Relaxed structures from a DFT study of P on W's site at the coherent twin boundary on (112) in W (Im-3m)

They can include metastable forms and reference structures, such as a clean host or a free molecule. Learned potentials proposed many of the starting structures, and made any amorphous part.

A guest at one site (PW167), relaxed in r2SCAN with the slip held:
168
Lattice="0 -8.9631 0 8.2331 4.4815 0 0 0 36.4246" pbc="T T T"
W 0.914 -6.722 1.221
W 3.66 -6.722 1.224
W 0.916 -2.241 1.223
W 3.661 -2.241 1.223
W 6.406 -2.241 1.225
W 6.405 2.241 1.223
W 0.004 -4.481 2.521
W 2.748 -4.481 2.517
W 5.493 -4.478 2.518
W 0.004 0 2.521
W 2.748 -0.001 2.517
W 5.493 -0.003 2.518
W 1.831 -6.722 3.813
W 1.839 -2.241 3.818
W 4.582 -2.241 3.82
W 7.33 -2.241 3.819
W 4.583 2.241 3.818
W 7.325 2.241 3.811
W 0.926 -4.483 5.103
W 3.672 -4.479 5.097
W 6.419 -4.475 5.105
W 0.926 0.001 5.103
W 3.672 -0.003 5.097
W 6.419 -0.006 5.105
W 2.756 -6.722 6.37
W 0.004 -2.241 6.399
W 2.739 -2.241 6.409
W 5.493 -2.241 6.404
W 5.494 2.241 6.395
W 0.026 -6.722 6.463
W 1.814 -4.498 7.663
W 4.564 -4.489 7.661
W 7.307 -4.5 7.666
W 1.814 0.016 7.663
W 4.564 0.008 7.661
W 7.307 0.018 7.666
P 0.912 -6.722 9.022
W 3.599 -6.722 9.022
W 0.886 -2.241 9.022
W 3.672 -2.241 9.022
W 6.411 -2.241 9.022
W 6.362 2.241 9.022
W 1.814 -4.498 10.382
W 4.564 -4.489 10.384
W 7.307 -4.5 10.378
W 1.814 0.016 10.382
W 4.564 0.008 10.384
W 7.307 0.018 10.378
W 0.026 -6.722 11.582
W 0.004 -2.241 11.646
W 2.739 -2.241 11.635
W 5.493 -2.241 11.641
W 5.494 2.241 11.649
W 2.756 -6.722 11.675
W 0.926 -4.483 12.942
W 3.672 -4.479 12.948
W 6.419 -4.475 12.94
W 0.926 0.001 12.942
W 3.672 -0.003 12.948
W 6.419 -0.006 12.94
W 1.831 -6.722 14.232
W 1.839 -2.241 14.227
W 4.582 -2.241 14.225
W 7.33 -2.241 14.225
W 4.583 2.241 14.226
W 7.325 2.241 14.233
W 0.004 -4.481 15.523
W 2.748 -4.481 15.528
W 5.493 -4.478 15.527
W 0.004 0 15.523
W 2.748 -0.001 15.528
W 5.493 -0.003 15.527
W 0.914 -6.722 16.824
W 3.66 -6.722 16.82
W 0.916 -2.241 16.821
W 3.661 -2.241 16.822
W 6.406 -2.241 16.82
W 6.405 2.241 16.822
W 1.829 -4.482 18.118
W 4.574 -4.481 18.118
W 7.318 -4.482 18.118
W 1.829 0 18.118
W 4.574 0 18.118
W 7.318 0 18.118
W 2.743 -6.722 19.415
W 2.742 -2.241 19.415
W 5.487 -2.241 19.414
W 8.231 -2.241 19.414
W 5.486 2.241 19.415
W 8.232 2.241 19.414
W 0.911 -4.481 20.711
W 3.655 -4.482 20.711
W 6.4 -4.482 20.712
W 0.911 0 20.711
W 3.655 0 20.711
W 6.4 0.001 20.712
W 1.823 -6.722 22.008
W 1.823 -2.241 22.009
W 4.568 -2.241 22.008
W 7.312 -2.241 22.009
W 4.568 2.241 22.008
W 7.312 2.241 22.008
W 2.735 -4.482 23.296
W 5.479 -4.482 23.297
W 8.224 -4.481 23.297
W 2.735 0 23.296
W 5.479 0 23.297
W 8.224 0 23.297
W 0.918 -6.722 24.598
W 3.662 -6.722 24.598
W 0.918 -2.241 24.598
W 3.662 -2.241 24.598
W 6.406 -2.241 24.598
W 6.406 2.241 24.597
W 1.826 -4.481 25.863
W 4.571 -4.482 25.863
W 7.315 -4.482 25.863
W 1.826 0 25.863
W 4.571 0 25.863
W 7.315 0 25.863
W 0.019 -6.722 27.235
W 2.764 -6.722 27.235
W 0.019 -2.241 27.235
W 2.763 -2.241 27.235
W 5.508 -2.241 27.235
W 5.507 2.241 27.235
W 1.826 -4.481 28.606
W 4.571 -4.482 28.607
W 7.315 -4.482 28.606
W 1.826 0 28.606
W 4.571 0 28.607
W 7.315 0 28.606
W 0.918 -6.722 29.871
W 3.662 -6.722 29.871
W 0.918 -2.241 29.872
W 3.662 -2.241 29.871
W 6.406 -2.241 29.871
W 6.406 2.241 29.872
W 2.735 -4.482 31.173
W 5.479 -4.482 31.173
W 8.224 -4.481 31.172
W 2.735 0 31.173
W 5.479 0 31.173
W 8.224 0 31.172
W 1.823 -6.722 32.461
W 1.823 -2.241 32.461
W 4.568 -2.241 32.462
W 7.312 -2.241 32.46
W 4.568 2.241 32.461
W 7.312 2.241 32.461
W 0.911 -4.481 33.758
W 3.655 -4.482 33.758
W 6.4 -4.482 33.758
W 0.911 0 33.758
W 3.655 0 33.758
W 6.4 0.001 33.758
W 2.743 -6.722 35.054
W 2.742 -2.241 35.055
W 5.487 -2.241 35.055
W 8.231 -2.241 35.055
W 5.486 2.241 35.054
W 8.232 2.241 35.055
W 1.829 -4.482 36.351
W 4.574 -4.481 36.351
W 7.318 -4.482 36.351
W 1.829 0 36.351
W 4.574 0 36.351
W 7.318 0 36.351

A guest at one site (PW167), relaxed in r2SCAN with the slip held:
168
Lattice="0 -8.9631 0 8.2331 4.4815 0 0 0 36.4246" pbc="T T T"
W 0.918 -6.722 1.228
W 3.662 -6.722 1.226
W 0.918 -2.241 1.228
W 3.662 -2.241 1.226
W 6.408 -2.242 1.229
W 6.408 2.242 1.229
W 0.005 -4.482 2.519
W 2.748 -4.482 2.524
W 5.492 -4.482 2.524
W 0.008 0 2.522
W 2.747 0 2.515
W 5.491 0 2.53
W 1.837 -6.721 3.826
W 1.837 -2.242 3.826
W 4.581 -2.241 3.815
W 7.324 -2.242 3.818
W 4.581 2.241 3.815
W 7.324 2.242 3.818
W 0.919 -4.482 5.101
W 3.667 -4.482 5.103
W 6.407 -4.482 5.103
W 0.929 0 5.121
W 3.675 0 5.1
W 6.426 0 5.108
W 2.73 -6.732 6.412
W 2.73 -2.231 6.412
W 5.471 -2.233 6.403
W 8.218 -2.247 6.412
W 5.471 2.233 6.403
W 8.218 2.247 6.412
P 1.852 0 7.545
W 1.824 -4.482 7.648
W 4.601 -4.482 7.652
W 7.318 -4.482 7.651
W 4.529 0 7.666
W 7.294 0 7.662
W 0.898 -6.714 9.014
W 3.656 -6.682 9.024
W 3.656 -2.281 9.024
W 0.898 -2.249 9.014
W 6.391 -2.243 9.029
W 6.391 2.244 9.029
W 1.848 0 10.245
W 1.828 -4.482 10.38
W 4.573 -4.482 10.384
W 7.324 -4.482 10.392
W 4.602 0 10.38
W 7.344 0 10.389
W 0.008 -6.73 11.639
W 2.748 -6.729 11.641
W 0.008 -2.233 11.639
W 2.748 -2.234 11.641
W 5.496 -2.24 11.653
W 5.496 2.24 11.653
W 0.93 -4.482 12.943
W 3.667 -4.482 12.939
W 6.413 -4.482 12.949
W 0.932 0 12.911
W 3.662 0 12.919
W 6.421 0 12.946
W 1.841 -6.724 14.225
W 1.841 -2.239 14.225
W 4.583 -2.238 14.23
W 7.331 -2.243 14.23
W 4.583 2.238 14.23
W 7.331 2.243 14.23
W 0.005 -4.482 15.528
W 2.749 -4.482 15.525
W 5.493 -4.482 15.525
W 0.007 0 15.523
W 2.746 0 15.522
W 5.491 0 15.521
W 0.917 -6.723 16.821
W 3.661 -6.724 16.822
W 0.917 -2.24 16.821
W 3.661 -2.239 16.822
W 6.406 -2.241 16.823
W 6.406 2.241 16.823
W 1.829 -4.482 18.118
W 4.573 -4.482 18.118
W 7.317 -4.482 18.117
W 1.83 0 18.117
W 4.573 0 18.117
W 7.316 0 18.118
W 2.742 -6.723 19.415
W 2.742 -2.24 19.415
W 5.486 -2.241 19.415
W 8.23 -2.241 19.415
W 5.486 2.24 19.415
W 8.23 2.241 19.415
W 0.909 -4.482 20.711
W 3.653 -4.482 20.711
W 6.398 -4.482 20.712
W 0.909 0 20.711
W 3.653 0 20.711
W 6.398 0 20.712
W 1.82 -6.722 22.01
W 1.82 -2.241 22.01
W 4.564 -2.241 22.009
W 7.309 -2.241 22.009
W 4.564 2.241 22.009
W 7.309 2.241 22.009
W 2.73 -4.482 23.297
W 5.475 -4.482 23.297
W 8.219 -4.482 23.297
W 2.73 0 23.297
W 5.474 0 23.297
W 8.218 0 23.297
W 0.912 -6.722 24.599
W 3.656 -6.722 24.599
W 0.912 -2.241 24.599
W 3.656 -2.241 24.599
W 6.4 -2.241 24.599
W 6.4 2.241 24.599
W 1.818 -4.482 25.864
W 4.562 -4.482 25.866
W 7.307 -4.482 25.865
W 1.819 0 25.865
W 4.563 0 25.865
W 7.307 0 25.865
W 0.01 -6.723 27.237
W 2.755 -6.722 27.237
W 0.01 -2.241 27.237
W 2.755 -2.241 27.237
W 5.501 -2.24 27.238
W 5.501 2.24 27.238
W 1.826 -4.482 28.608
W 4.571 -4.482 28.608
W 7.315 -4.482 28.608
W 1.825 0 28.609
W 4.572 0 28.608
W 7.315 0 28.609
W 0.919 -6.722 29.874
W 3.662 -6.722 29.874
W 0.919 -2.241 29.874
W 3.662 -2.241 29.874
W 6.407 -2.241 29.874
W 6.407 2.241 29.874
W 2.738 -4.482 31.176
W 5.482 -4.482 31.176
W 8.226 -4.482 31.176
W 2.738 0 31.175
W 5.481 0 31.176
W 8.226 0 31.176
W 1.826 -6.722 32.464
W 1.826 -2.241 32.464
W 4.571 -2.241 32.465
W 7.315 -2.24 32.464
W 4.571 2.241 32.465
W 7.315 2.24 32.464
W 0.915 -4.482 33.762
W 3.658 -4.482 33.762
W 6.404 -4.482 33.762
W 0.915 0 33.761
W 3.658 0 33.762
W 6.404 0 33.762
W 0.002 -6.722 35.059
W 2.746 -6.723 35.059
W 0.002 -2.241 35.059
W 2.746 -2.24 35.059
W 5.49 -2.24 35.058
W 5.49 2.24 35.058
W 1.833 -4.482 36.355
W 4.577 -4.482 36.356
W 7.321 -4.482 36.356
W 1.832 0 36.358
W 4.577 0 36.355
W 7.32 0 36.356

A guest at one site (PW167), relaxed in r2SCAN with the slip held:
168
Lattice="0 -8.9631 0 8.2331 4.4815 0 0 0 36.4246" pbc="T T T"
W 0.915 -6.722 1.215
W 3.652 -6.722 1.231
W 0.913 -2.241 1.225
W 3.658 -2.241 1.228
W 6.405 -2.241 1.231
W 6.402 2.241 1.219
W 0.007 -4.479 2.518
W 2.751 -4.483 2.511
W 5.489 -4.485 2.511
W 0.007 -0.002 2.518
W 2.751 0.001 2.511
W 5.489 0.004 2.511
W 1.839 -6.722 3.817
W 1.841 -2.241 3.817
W 4.581 -2.241 3.815
W 7.325 -2.241 3.801
W 4.598 2.241 3.817
W 7.323 2.241 3.808
W 0.933 -4.477 5.089
W 3.669 -4.486 5.097
W 6.419 -4.479 5.093
W 0.933 -0.005 5.089
W 3.669 0.005 5.097
W 6.419 -0.002 5.093
W 2.755 -6.722 6.39
W 0.008 -2.241 6.393
W 2.764 -2.241 6.394
W 5.506 -2.241 6.387
P 8.221 -2.241 6.371
W 5.491 2.241 6.398
W 1.856 -4.482 7.646
W 7.352 -4.46 7.632
W 1.856 0.001 7.646
W 7.352 -0.021 7.632
W 4.614 -4.471 7.658
W 4.614 -0.01 7.658
W 0.9 -6.722 8.987
W 3.646 -6.722 9.021
W 0.905 -2.241 9.023
W 3.626 -2.241 9.019
W 6.4 2.241 9.005
W 6.354 -2.241 9.057
W 1.821 -4.486 10.382
W 4.56 -4.493 10.39
W 7.311 -4.481 10.366
W 1.821 0.004 10.382
W 4.56 0.012 10.39
W 7.311 -0.001 10.366
W 2.729 -6.722 11.646
W 5.485 -2.241 11.634
W 8.225 -2.241 11.639
W 5.484 2.241 11.649
W 8.22 2.241 11.64
W 2.733 -2.241 11.65
W 0.916 -4.483 12.944
W 3.663 -4.48 12.949
W 6.408 -4.48 12.944
W 0.916 0.001 12.944
W 3.663 -0.002 12.949
W 6.408 -0.002 12.944
W 1.831 -6.722 14.233
W 1.831 -2.241 14.234
W 4.575 -2.241 14.238
W 7.32 -2.241 14.231
W 4.574 2.241 14.234
W 7.321 2.241 14.234
W 0.001 -4.482 15.531
W 2.745 -4.482 15.531
W 5.49 -4.482 15.53
W 0.001 0 15.531
W 2.745 0.001 15.531
W 5.49 0 15.53
W 0.914 -6.722 16.827
W 3.66 -6.722 16.827
W 0.916 -2.241 16.827
W 3.66 -2.241 16.825
W 6.404 -2.241 16.826
W 6.404 2.241 16.827
W 1.831 -4.481 18.122
W 4.575 -4.481 18.123
W 7.319 -4.482 18.123
W 1.831 0 18.122
W 4.575 0 18.123
W 7.319 0 18.123
W 0.002 -6.722 19.418
W 2.746 -6.722 19.419
W 0.001 -2.241 19.419
W 2.746 -2.241 19.42
W 5.49 -2.241 19.418
W 5.49 2.241 19.419
W 0.915 -4.482 20.715
W 3.66 -4.482 20.715
W 6.404 -4.482 20.715
W 0.915 0 20.715
W 3.66 0 20.715
W 6.404 0 20.715
W 1.828 -6.722 22.011
W 1.829 -2.241 22.011
W 4.573 -2.241 22.012
W 7.317 -2.241 22.012
W 4.573 2.241 22.012
W 7.317 2.241 22.012
W 2.741 -4.482 23.299
W 5.486 -4.481 23.3
W 8.23 -4.482 23.3
W 2.741 0 23.299
W 5.486 0 23.3
W 8.23 0 23.3
W 0.924 -6.722 24.601
W 3.668 -6.722 24.6
W 0.924 -2.241 24.601
W 3.668 -2.241 24.6
W 6.413 -2.241 24.601
W 6.413 2.241 24.601
W 1.835 -4.481 25.867
W 4.578 -4.482 25.866
W 7.323 -4.481 25.867
W 1.835 0 25.867
W 4.578 0 25.866
W 7.323 0 25.867
W 0.02 -6.722 27.235
W 2.765 -6.722 27.236
W 0.021 -2.241 27.237
W 2.765 -2.241 27.235
W 5.51 -2.241 27.237
W 5.51 2.241 27.237
W 1.819 -4.482 28.608
W 4.564 -4.482 28.609
W 7.308 -4.482 28.609
W 1.819 0 28.608
W 4.564 0 28.609
W 7.308 0 28.609
W 0.911 -6.722 29.873
W 3.654 -6.722 29.873
W 0.911 -2.241 29.873
W 3.654 -2.241 29.873
W 6.399 -2.241 29.873
W 6.399 2.241 29.873
W 2.727 -4.481 31.174
W 5.471 -4.482 31.173
W 8.215 -4.482 31.173
W 2.727 0 31.174
W 5.471 0.001 31.173
W 8.215 0 31.173
W 1.814 -6.722 32.462
W 1.814 -2.241 32.462
W 4.56 -2.241 32.463
W 7.304 -2.241 32.46
W 4.56 2.241 32.462
W 7.304 2.241 32.462
W 0.904 -4.482 33.759
W 3.648 -4.482 33.758
W 6.393 -4.482 33.758
W 0.904 0.001 33.759
W 3.648 0 33.758
W 6.393 0 33.758
W 2.738 -6.722 35.057
W 2.737 -2.241 35.056
W 5.481 -2.241 35.055
W 8.223 -2.241 35.059
W 5.479 2.241 35.057
W 8.226 2.241 35.056
W 1.826 -4.482 36.35
W 1.826 0 36.35
W 4.572 -4.48 36.352
W 7.314 -4.481 36.353
W 4.572 -0.002 36.352
W 7.314 0 36.353

A guest at one site (PW167), relaxed in r2SCAN with the slip held:
168
Lattice="0 -8.9631 0 8.2331 4.4815 0 0 0 36.4246" pbc="T T T"
P 0.917 -6.722 1.201
W 3.656 -6.722 1.213
W 0.916 -2.241 1.212
W 3.675 -2.241 1.212
W 6.412 -2.241 1.21
W 6.389 2.241 1.209
W 0.004 -4.481 2.496
W 2.752 -4.482 2.503
W 5.502 -4.476 2.503
W 0.004 -0.001 2.496
W 2.752 0.001 2.503
W 5.502 -0.005 2.503
W 1.831 -6.722 3.784
W 1.84 -2.241 3.796
W 4.565 -2.241 3.79
W 7.322 -2.241 3.797
W 4.579 2.241 3.79
W 7.327 2.241 3.785
W 0.921 -4.483 5.071
W 3.669 -4.479 5.082
W 6.41 -4.483 5.083
W 0.921 0.001 5.071
W 3.669 -0.003 5.082
W 6.41 0.001 5.083
W 2.736 -6.722 6.366
W 2.742 -2.241 6.38
W 5.492 -2.241 6.369
W 8.227 -2.241 6.384
W 5.486 2.241 6.371
W 8.231 2.241 6.372
W 1.832 -4.482 7.638
W 4.575 -4.485 7.64
W 7.321 -4.483 7.644
W 1.832 0.001 7.638
W 4.575 0.003 7.64
W 7.321 0.001 7.644
W 0.903 -6.722 9.01
W 3.647 -6.722 9.009
W 0.903 -2.241 9.013
W 3.647 -2.241 9.011
W 6.391 -2.241 9.01
W 6.39 2.241 9.013
W 1.837 -4.481 10.383
W 4.582 -4.482 10.384
W 7.326 -4.481 10.384
W 1.837 -0.001 10.383
W 4.582 0 10.384
W 7.326 -0.001 10.384
W 0 -6.722 11.649
W 2.744 -6.722 11.648
W 0 -2.241 11.649
W 2.744 -2.241 11.649
W 5.489 -2.241 11.649
W 5.488 2.241 11.648
W 0.926 -4.482 12.95
W 3.671 -4.481 12.949
W 0.926 0 12.95
W 3.671 0 12.949
W 6.415 -4.481 12.951
W 6.415 0 12.951
W 1.837 -6.722 14.238
W 1.837 -2.241 14.238
W 4.581 -2.241 14.238
W 7.326 -2.241 14.238
W 4.581 2.241 14.238
W 7.325 2.241 14.238
W 0.004 -4.482 15.535
W 2.749 -4.481 15.535
W 5.493 -4.481 15.535
W 0.004 0 15.535
W 2.749 0 15.535
W 5.493 0 15.535
W 0.917 -6.722 16.831
W 3.661 -6.722 16.831
W 0.916 -2.241 16.831
W 3.661 -2.241 16.831
W 6.405 -2.241 16.831
W 6.405 2.241 16.831
W 1.83 -4.482 18.127
W 4.574 -4.482 18.127
W 7.319 -4.481 18.127
W 1.83 0 18.127
W 4.574 0 18.127
W 7.319 0 18.127
W 2.743 -6.722 19.423
W 2.743 -2.241 19.423
W 5.487 -2.241 19.423
W 8.231 -2.241 19.423
W 5.487 2.241 19.423
W 8.232 2.241 19.423
W 0.911 -4.481 20.719
W 3.655 -4.481 20.719
W 6.399 -4.482 20.719
W 0.911 0 20.719
W 3.655 0 20.719
W 6.399 0 20.719
W 1.822 -6.722 22.016
W 1.822 -2.241 22.016
W 4.567 -2.241 22.017
W 7.311 -2.241 22.017
W 4.567 2.241 22.016
W 7.311 2.241 22.017
W 2.733 -4.482 23.304
W 5.477 -4.482 23.304
W 8.222 -4.481 23.304
W 2.733 0 23.304
W 5.477 0 23.304
W 8.222 0 23.304
W 0.914 -6.722 24.606
W 3.659 -6.722 24.605
W 0.914 -2.241 24.606
W 3.659 -2.241 24.605
W 6.404 -2.241 24.606
W 6.403 2.241 24.605
W 1.822 -4.482 25.871
W 4.566 -4.482 25.87
W 7.31 -4.482 25.871
W 1.822 0 25.871
W 4.566 0 25.87
W 7.31 0.001 25.871
W 0.013 -6.722 27.243
W 2.756 -6.722 27.241
W 0.011 -2.241 27.243
W 2.757 -2.241 27.243
W 5.502 -2.241 27.243
W 5.5 2.241 27.242
W 1.825 -4.482 28.614
W 4.57 -4.482 28.611
W 7.315 -4.482 28.613
W 1.825 0 28.614
W 4.57 0 28.611
W 7.315 0.001 28.613
W 0.914 -6.722 29.881
W 3.662 -6.722 29.88
W 0.918 -2.241 29.881
W 3.662 -2.241 29.879
W 6.405 -2.241 29.879
W 6.405 2.241 29.881
W 2.736 -4.481 31.178
W 5.482 -4.479 31.18
W 8.225 -4.481 31.182
W 2.736 0 31.178
W 5.482 -0.002 31.18
W 8.225 -0.001 31.182
W 1.826 -6.722 32.461
W 1.824 -2.241 32.471
W 4.567 -2.241 32.472
W 7.317 -2.241 32.477
W 4.564 2.241 32.475
W 7.314 2.241 32.465
W 0.916 -4.482 33.769
W 3.659 -4.481 33.758
W 6.4 -4.484 33.759
W 0.916 0.001 33.769
W 3.659 0 33.758
W 6.4 0.003 33.759
W 0.003 -6.722 35.064
W 2.745 -6.722 35.056
W 2.741 -2.241 35.065
W 5.487 -2.241 35.059
W 5.503 2.241 35.059
W 8.228 2.241 35.053
W 4.565 -4.486 36.344
W 7.315 -4.48 36.346
W 4.565 0.004 36.344
W 7.315 -0.001 36.346
W 1.829 -4.482 36.35
W 1.829 0 36.35

A guest at one site (PW167), relaxed in r2SCAN with the slip held:
168
Lattice="0 -8.9631 0 8.2331 4.4815 0 0 0 36.4246" pbc="T T T"
W 0.916 -6.721 1.202
W 3.665 -6.723 1.207
W 0.916 -2.242 1.202
W 3.665 -2.24 1.207
W 6.415 -2.245 1.207
W 6.415 2.245 1.207
W 0.006 -4.482 2.488
W 2.752 -4.482 2.5
W 5.478 -4.482 2.494
W 0.001 0 2.497
W 2.742 0 2.488
W 5.492 0 2.493
W 1.832 -6.724 3.785
W 1.832 -2.239 3.785
W 4.581 -2.243 3.795
W 7.322 -2.24 3.796
W 4.581 2.243 3.795
W 7.322 2.24 3.796
W 0.924 -4.482 5.073
W 3.667 -4.482 5.08
W 6.417 -4.482 5.07
W 0.922 0 5.083
W 3.667 0 5.066
W 6.414 0 5.072
W 2.742 -6.723 6.374
W 2.742 -2.24 6.374
W 5.485 -2.24 6.377
W 8.23 -2.241 6.379
W 5.485 2.24 6.377
W 8.23 2.241 6.379
W 1.832 -4.482 7.641
W 4.578 -4.482 7.642
W 7.322 -4.482 7.642
W 1.84 0 7.636
W 4.578 0 7.642
W 7.322 0 7.643
W 0.904 -6.723 9.013
W 3.647 -6.722 9.014
W 0.904 -2.24 9.013
W 3.647 -2.241 9.014
W 6.392 -2.241 9.014
W 6.392 2.241 9.014
W 1.839 -4.482 10.386
W 4.582 -4.482 10.385
W 7.326 -4.482 10.386
W 1.837 0 10.385
W 4.582 0 10.385
W 7.328 0 10.385
W 0.001 -6.722 11.65
W 2.745 -6.722 11.65
W 0.001 -2.241 11.65
W 2.745 -2.241 11.65
W 5.49 -2.241 11.65
W 5.49 2.241 11.65
W 0.927 -4.482 12.952
W 3.671 -4.482 12.952
W 6.416 -4.482 12.952
W 0.927 0 12.952
W 3.672 0 12.951
W 6.416 0 12.952
W 1.837 -6.722 14.239
W 1.837 -2.241 14.239
W 4.582 -2.241 14.239
W 7.326 -2.241 14.239
W 4.582 2.241 14.239
W 7.326 2.241 14.239
W 0.005 -4.482 15.536
W 2.749 -4.482 15.537
W 5.493 -4.482 15.537
W 0.005 0 15.537
W 2.749 0 15.536
W 5.493 0 15.537
W 0.917 -6.722 16.832
W 3.661 -6.722 16.833
W 0.917 -2.241 16.832
W 3.661 -2.241 16.833
W 6.405 -2.241 16.832
W 6.405 2.241 16.832
W 1.83 -4.482 18.128
W 4.574 -4.482 18.128
W 7.318 -4.482 18.128
W 1.83 0 18.128
W 4.574 0 18.128
W 7.318 0 18.129
W 2.742 -6.722 19.425
W 2.742 -2.241 19.425
W 5.487 -2.241 19.424
W 8.231 -2.241 19.424
W 5.487 2.241 19.424
W 8.231 2.241 19.424
W 0.91 -4.482 20.72
W 3.654 -4.482 20.721
W 6.399 -4.482 20.72
W 0.91 0 20.72
W 3.655 0 20.72
W 6.399 0 20.72
W 1.822 -6.722 22.018
W 1.822 -2.241 22.018
W 4.566 -2.241 22.017
W 7.31 -2.241 22.018
W 4.566 2.241 22.017
W 7.31 2.241 22.018
W 2.732 -4.482 23.305
W 5.476 -4.482 23.305
W 8.221 -4.482 23.306
W 2.732 0 23.305
W 5.476 0 23.305
W 8.221 0 23.305
W 0.914 -6.722 24.607
W 3.658 -6.722 24.607
W 0.914 -2.241 24.607
W 3.658 -2.241 24.607
W 6.403 -2.241 24.607
W 6.403 2.241 24.607
W 1.82 -4.482 25.871
W 4.564 -4.482 25.872
W 7.31 -4.482 25.872
W 1.822 0 25.872
W 4.566 0 25.871
W 7.31 0 25.872
W 0.012 -6.722 27.243
W 2.755 -6.723 27.244
W 0.012 -2.241 27.243
W 2.755 -2.24 27.244
W 5.5 -2.241 27.243
W 5.5 2.241 27.243
W 1.827 -4.482 28.616
W 4.57 -4.482 28.614
W 7.315 -4.482 28.615
W 1.82 0 28.621
W 4.57 0 28.615
W 7.314 0 28.615
W 0.918 -6.723 29.883
W 3.662 -6.722 29.878
W 0.918 -2.24 29.883
W 3.662 -2.241 29.878
W 6.408 -2.242 29.88
W 6.408 2.242 29.88
W 2.735 -4.482 31.184
W 5.478 -4.482 31.185
W 8.225 -4.482 31.191
W 2.737 0 31.174
W 5.475 0 31.187
W 8.226 0 31.177
W 1.827 -6.724 32.472
W 1.827 -2.239 32.472
W 4.571 -2.241 32.461
W 7.311 -2.239 32.462
W 4.571 2.241 32.461
W 7.311 2.239 32.462
W 0.907 -4.482 33.757
W 3.653 -4.482 33.769
W 6.4 -4.482 33.764
W 0.917 0 33.769
W 3.658 0 33.76
W 6.414 0 33.763
W 5.478 -2.236 35.05
W 8.228 -2.241 35.05
W 5.478 2.236 35.05
W 8.228 2.241 35.05
W 2.743 -6.721 35.055
W 2.743 -2.242 35.055
W 1.83 -4.482 36.341
W 4.589 -4.482 36.342
W 7.326 -4.482 36.34
P 1.83 0 36.341
W 4.566 0 36.342
W 7.303 0 36.34
